Relaxed structures from a DFT study of SiCl3 adsorbed on Si-terminated tetragonal MoSi2(112)

They can include metastable forms and reference structures, such as a clean host or a free molecule. Learned potentials proposed many of the starting structures, and made any amorphous part.

A slab (Cl3Mo24Si61), relaxed in rev-vdW-DF2 with the first 48 atoms held:
88
Lattice="12.8556 0 0 -3.222 9.6417 0 0 0 25" pbc="T T F"
Si 3.178 3.18 6
Si 9.606 3.18 6
Si -0.039 6.394 6
Si 6.389 6.394 6
Si 3.172 9.608 6
Si 9.6 9.608 6
Si 5.609 2.397 6.673
Si 12.036 2.397 6.673
Si 2.392 5.611 6.673
Si 8.82 5.611 6.673
Si -0.825 8.825 6.673
Si 5.603 8.825 6.673
Mo 1.581 1.583 7.321
Mo 8.009 1.583 7.321
Mo 4.793 4.797 7.321
Mo 11.22 4.797 7.321
Mo 1.576 8.011 7.321
Mo 8.004 8.011 7.321
Si 3.982 0.769 7.968
Si 10.41 0.769 7.968
Si 0.765 3.983 7.968
Si 7.193 3.983 7.968
Si 3.977 7.197 7.968
Si 10.404 7.197 7.968
Si 3.196 3.199 8.641
Si 9.624 3.199 8.641
Si -0.02 6.413 8.641
Si 6.407 6.413 8.641
Si 3.191 9.627 8.641
Si 9.619 9.627 8.641
Mo 5.597 2.385 9.289
Mo 12.024 2.385 9.289
Mo 2.38 5.599 9.289
Mo 8.808 5.599 9.289
Mo -0.836 8.813 9.289
Mo 5.591 8.813 9.289
Si 1.57 1.571 9.937
Si 7.997 1.571 9.937
Si 4.781 4.785 9.937
Si 11.209 4.785 9.937
Si 1.564 7.999 9.937
Si 7.992 7.999 9.937
Si 4 0.787 10.609
Si 10.428 0.787 10.609
Si 0.784 4.001 10.609
Si 7.212 4.001 10.609
Si 3.995 7.215 10.609
Si 10.423 7.215 10.609
Mo 3.191 3.191 11.266
Mo 9.615 3.189 11.264
Mo -0.027 6.404 11.265
Mo 6.409 6.401 11.257
Mo 3.18 9.623 11.261
Mo 9.613 9.618 11.262
Si 5.605 2.405 11.847
Si 12.032 2.403 11.847
Si 8.815 5.619 11.847
Si -0.824 8.831 11.846
Si 5.608 8.831 11.843
Si 2.396 5.614 11.852
Si 1.593 1.568 12.726
Si 8.017 1.566 12.723
Si 4.794 4.798 12.746
Si 11.23 4.783 12.73
Si 1.594 7.992 12.739
Si 8.013 7.997 12.732
Mo 4.018 7.228 13.137
Mo 4.023 0.809 13.176
Mo 10.45 0.805 13.174
Mo 0.8 4.015 13.16
Mo 7.229 4.018 13.169
Mo -2.407 7.233 13.169
Si 9.643 3.142 13.864
Si 3.194 3.161 13.859
Si 0.019 6.347 13.865
Si 6.421 6.36 13.864
Si 3.212 9.555 13.868
Si 9.64 9.571 13.862
Si -0.585 2.295 14.313
Si 5.827 2.288 14.315
Si 9.037 5.507 14.316
Si -0.601 8.718 14.314
Si 5.77 8.73 14.306
Si 2.606 5.503 14.416
Si 2.667 5.634 16.751
Cl 4.64 5.557 17.379
Cl 1.874 7.44 17.384
Cl 1.65 4.116 17.714

A slab (Cl3Mo24Si61), relaxed in rev-vdW-DF2 with the first 48 atoms held:
88
Lattice="12.8556 0 0 -3.222 9.6417 0 0 0 25" pbc="T T F"
Si 3.178 3.18 6
Si 9.606 3.18 6
Si -0.039 6.394 6
Si 6.389 6.394 6
Si 3.172 9.608 6
Si 9.6 9.608 6
Si 5.609 2.397 6.673
Si 12.036 2.397 6.673
Si 2.392 5.611 6.673
Si 8.82 5.611 6.673
Si -0.825 8.825 6.673
Si 5.603 8.825 6.673
Mo 1.581 1.583 7.321
Mo 8.009 1.583 7.321
Mo 4.793 4.797 7.321
Mo 11.22 4.797 7.321
Mo 1.576 8.011 7.321
Mo 8.004 8.011 7.321
Si 3.982 0.769 7.968
Si 10.41 0.769 7.968
Si 0.765 3.983 7.968
Si 7.193 3.983 7.968
Si 3.977 7.197 7.968
Si 10.404 7.197 7.968
Si 3.196 3.199 8.641
Si 9.624 3.199 8.641
Si -0.02 6.413 8.641
Si 6.407 6.413 8.641
Si 3.191 9.627 8.641
Si 9.619 9.627 8.641
Mo 5.597 2.385 9.289
Mo 12.024 2.385 9.289
Mo 2.38 5.599 9.289
Mo 8.808 5.599 9.289
Mo -0.836 8.813 9.289
Mo 5.591 8.813 9.289
Si 1.57 1.571 9.937
Si 7.997 1.571 9.937
Si 4.781 4.785 9.937
Si 11.209 4.785 9.937
Si 1.564 7.999 9.937
Si 7.992 7.999 9.937
Si 4 0.787 10.609
Si 10.428 0.787 10.609
Si 0.784 4.001 10.609
Si 7.212 4.001 10.609
Si 3.995 7.215 10.609
Si 10.423 7.215 10.609
Mo 3.185 3.195 11.261
Mo 9.618 3.19 11.262
Mo -0.026 6.405 11.266
Mo 6.398 6.403 11.264
Mo 3.193 9.614 11.257
Mo 9.612 9.618 11.265
Si 5.614 2.403 11.843
Si 12.037 2.403 11.846
Si 2.388 5.619 11.847
Si 8.815 5.617 11.847
Si 5.599 8.832 11.847
Si -0.821 8.828 11.852
Si 1.6 1.564 12.739
Si 8.018 1.569 12.732
Si 4.8 4.78 12.723
Si 11.232 4.782 12.726
Si 1.578 8.011 12.746
Si 8.013 7.997 12.73
Mo 4.023 0.8 13.137
Mo 10.454 0.806 13.169
Mo 0.807 4.023 13.176
Mo 7.233 4.019 13.174
Mo -2.417 7.229 13.16
Mo 4.013 7.231 13.169
Si 3.217 3.127 13.868
Si 9.645 3.143 13.862
Si -0.022 6.375 13.859
Si 6.426 6.357 13.864
Si 3.204 9.574 13.864
Si 9.658 9.561 13.865
Si -0.596 2.291 14.314
Si 5.775 2.303 14.306
Si 2.611 5.501 14.315
Si 9.053 5.51 14.313
Si 5.82 8.722 14.316
Si -0.61 8.717 14.416
Si -0.552 8.851 16.751
Cl 1.872 1.015 17.38
Cl 1.419 8.778 17.383
Cl -1.569 7.333 17.714

A slab (Cl3Mo24Si61), relaxed in rev-vdW-DF2 with the first 48 atoms held:
88
Lattice="12.8556 0 0 -3.222 9.6417 0 0 0 25" pbc="T T F"
Si 3.178 3.18 6
Si 9.606 3.18 6
Si -0.039 6.394 6
Si 6.389 6.394 6
Si 3.172 9.608 6
Si 9.6 9.608 6
Si 5.609 2.397 6.673
Si 12.036 2.397 6.673
Si 2.392 5.611 6.673
Si 8.82 5.611 6.673
Si -0.825 8.825 6.673
Si 5.603 8.825 6.673
Mo 1.581 1.583 7.321
Mo 8.009 1.583 7.321
Mo 4.793 4.797 7.321
Mo 11.22 4.797 7.321
Mo 1.576 8.011 7.321
Mo 8.004 8.011 7.321
Si 3.982 0.769 7.968
Si 10.41 0.769 7.968
Si 0.765 3.983 7.968
Si 7.193 3.983 7.968
Si 3.977 7.197 7.968
Si 10.404 7.197 7.968
Si 3.196 3.199 8.641
Si 9.624 3.199 8.641
Si -0.02 6.413 8.641
Si 6.407 6.413 8.641
Si 3.191 9.627 8.641
Si 9.619 9.627 8.641
Mo 5.597 2.385 9.289
Mo 12.024 2.385 9.289
Mo 2.38 5.599 9.289
Mo 8.808 5.599 9.289
Mo -0.836 8.813 9.289
Mo 5.591 8.813 9.289
Si 1.57 1.571 9.937
Si 7.997 1.571 9.937
Si 4.781 4.785 9.937
Si 11.209 4.785 9.937
Si 1.564 7.999 9.937
Si 7.992 7.999 9.937
Si 4 0.787 10.609
Si 10.428 0.787 10.609
Si 0.784 4.001 10.609
Si 7.212 4.001 10.609
Si 3.995 7.215 10.609
Si 10.423 7.215 10.609
Mo 3.199 3.181 11.253
Mo 9.618 3.184 11.263
Mo -0.035 6.411 11.257
Mo 6.4 6.411 11.259
Mo 3.187 9.615 11.262
Mo 9.609 9.622 11.273
Si 5.613 2.401 11.849
Si 2.394 5.608 11.838
Si -0.83 8.832 11.846
Si 12.028 2.404 11.857
Si 8.814 5.626 11.851
Si 5.617 8.826 11.922
Si 1.599 1.588 12.727
Si 8.027 1.558 12.746
Si 4.798 4.779 12.738
Si 11.241 4.771 12.738
Si 1.575 7.993 12.716
Si 7.996 8.011 12.763
Mo 0.818 4.022 13.124
Mo 3.985 7.213 13.132
Mo 4.023 0.804 13.177
Mo 10.48 0.836 13.249
Mo 7.235 4.018 13.168
Mo -2.41 7.234 13.177
Si 6.445 6.358 13.844
Si 3.208 9.584 13.848
Si 9.65 3.144 13.852
Si 3.208 3.163 13.858
Si -0.005 6.339 13.861
Si 9.648 9.576 13.859
Si 5.799 2.329 14.327
Si 9.088 5.471 14.329
Si 2.531 5.558 14.31
Si -0.6 8.714 14.313
Si -0.466 2.287 14.427
Si 5.589 8.556 14.503
Si 10.074 0.361 15.718
Cl -0.426 2.567 16.514
Cl 8.151 8.918 16.942
Cl 8.96 1.593 16.974

A slab (Cl3Mo24Si61), relaxed in rev-vdW-DF2 with the first 48 atoms held:
88
Lattice="12.8556 0 0 -3.222 9.6417 0 0 0 25" pbc="T T F"
Si 3.178 3.18 6
Si 9.606 3.18 6
Si -0.039 6.394 6
Si 6.389 6.394 6
Si 3.172 9.608 6
Si 9.6 9.608 6
Si 5.609 2.397 6.673
Si 12.036 2.397 6.673
Si 2.392 5.611 6.673
Si 8.82 5.611 6.673
Si -0.825 8.825 6.673
Si 5.603 8.825 6.673
Mo 1.581 1.583 7.321
Mo 8.009 1.583 7.321
Mo 4.793 4.797 7.321
Mo 11.22 4.797 7.321
Mo 1.576 8.011 7.321
Mo 8.004 8.011 7.321
Si 3.982 0.769 7.968
Si 10.41 0.769 7.968
Si 0.765 3.983 7.968
Si 7.193 3.983 7.968
Si 3.977 7.197 7.968
Si 10.404 7.197 7.968
Si 3.196 3.199 8.641
Si 9.624 3.199 8.641
Si -0.02 6.413 8.641
Si 6.407 6.413 8.641
Si 3.191 9.627 8.641
Si 9.619 9.627 8.641
Mo 5.597 2.385 9.289
Mo 12.024 2.385 9.289
Mo 2.38 5.599 9.289
Mo 8.808 5.599 9.289
Mo -0.836 8.813 9.289
Mo 5.591 8.813 9.289
Si 1.57 1.571 9.937
Si 7.997 1.571 9.937
Si 4.781 4.785 9.937
Si 11.209 4.785 9.937
Si 1.564 7.999 9.937
Si 7.992 7.999 9.937
Si 4 0.787 10.609
Si 10.428 0.787 10.609
Si 0.784 4.001 10.609
Si 7.212 4.001 10.609
Si 3.995 7.215 10.609
Si 10.423 7.215 10.609
Mo 3.189 3.19 11.265
Mo 9.626 3.187 11.257
Mo -0.026 6.404 11.262
Mo 6.396 6.409 11.261
Mo 3.185 9.619 11.266
Mo 9.61 9.617 11.264
Si 12.032 2.405 11.847
Si 2.392 5.617 11.846
Si 8.825 5.617 11.843
Si -0.83 8.831 11.847
Si 5.599 8.833 11.847
Si 5.612 2.401 11.851
Si 1.591 1.57 12.73
Si 8.011 1.583 12.746
Si 4.811 4.778 12.738
Si 11.229 4.783 12.732
Si 1.587 7.996 12.726
Si 8.011 7.994 12.723
Mo 7.234 4.013 13.137
Mo 4.016 0.801 13.16
Mo 10.446 0.804 13.169
Mo 0.81 4.019 13.17
Mo -2.411 7.233 13.174
Mo 4.018 7.237 13.176
Si 3.236 3.133 13.865
Si 9.637 3.146 13.864
Si 6.428 6.34 13.868
Si 0.001 6.357 13.861
Si 3.189 9.589 13.859
Si 9.638 9.57 13.864
Si -0.603 2.294 14.316
Si 2.616 5.504 14.314
Si 8.985 5.517 14.306
Si -0.591 8.723 14.313
Si 5.822 8.715 14.314
Si 5.822 2.29 14.416
Si 5.88 2.418 16.751
Cl 7.851 2.335 17.382
Cl 5.09 4.225 17.383
Cl 4.856 0.902 17.709

A slab (Cl3Mo24Si61), relaxed in rev-vdW-DF2 with the first 48 atoms held:
88
Lattice="12.8556 0 0 -3.222 9.6417 0 0 0 25" pbc="T T F"
Si 3.178 3.18 6
Si 9.606 3.18 6
Si -0.039 6.394 6
Si 6.389 6.394 6
Si 3.172 9.608 6
Si 9.6 9.608 6
Si 5.609 2.397 6.673
Si 12.036 2.397 6.673
Si 2.392 5.611 6.673
Si 8.82 5.611 6.673
Si -0.825 8.825 6.673
Si 5.603 8.825 6.673
Mo 1.581 1.583 7.321
Mo 8.009 1.583 7.321
Mo 4.793 4.797 7.321
Mo 11.22 4.797 7.321
Mo 1.576 8.011 7.321
Mo 8.004 8.011 7.321
Si 3.982 0.769 7.968
Si 10.41 0.769 7.968
Si 0.765 3.983 7.968
Si 7.193 3.983 7.968
Si 3.977 7.197 7.968
Si 10.404 7.197 7.968
Si 3.196 3.199 8.641
Si 9.624 3.199 8.641
Si -0.02 6.413 8.641
Si 6.407 6.413 8.641
Si 3.191 9.627 8.641
Si 9.619 9.627 8.641
Mo 5.597 2.385 9.289
Mo 12.024 2.385 9.289
Mo 2.38 5.599 9.289
Mo 8.808 5.599 9.289
Mo -0.836 8.813 9.289
Mo 5.591 8.813 9.289
Si 1.57 1.571 9.937
Si 7.997 1.571 9.937
Si 4.781 4.785 9.937
Si 11.209 4.785 9.937
Si 1.564 7.999 9.937
Si 7.992 7.999 9.937
Si 4 0.787 10.609
Si 10.428 0.787 10.609
Si 0.784 4.001 10.609
Si 7.212 4.001 10.609
Si 3.995 7.215 10.609
Si 10.423 7.215 10.609
Mo 3.188 3.186 11.267
Mo 9.6 3.193 11.301
Mo -0.032 6.397 11.261
Mo 6.407 6.381 11.271
Mo 3.184 9.626 11.265
Mo 9.611 9.614 11.268
Si 5.585 2.418 11.821
Si 8.803 5.643 11.844
Si -0.823 8.835 11.845
Si 12.035 2.389 11.863
Si 2.393 5.611 11.85
Si 5.619 8.812 11.864
Si -1.567 4.782 12.64
Si 8.027 1.548 12.693
Si 1.596 1.564 12.724
Si 1.573 7.977 12.712
Si 8.032 7.999 12.742
Si 4.785 4.773 12.754
Mo 4.021 0.801 13.17
Mo 10.453 0.797 13.177
Mo 0.809 4.023 13.174
Mo -2.381 7.248 13.166
Mo 4.02 7.228 13.153
Mo 7.223 4.038 13.3
Si 6.423 6.431 13.822
Si 3.21 9.495 13.837
Si 3.224 3.138 13.877
Si 9.633 3.058 13.901
Si 0.017 6.356 13.869
Si 9.648 9.554 13.876
Si 5.929 2.103 14.288
Si -0.514 2.243 14.342
Si 9.361 5.372 14.269
Si 2.627 5.503 14.339
Si -0.564 8.711 14.319
Si 5.803 8.744 14.385
Si 6.894 4.263 15.735
Cl 6.294 2.198 16.613
Cl 5.366 5.289 16.736
Cl 8.534 4.706 17.014
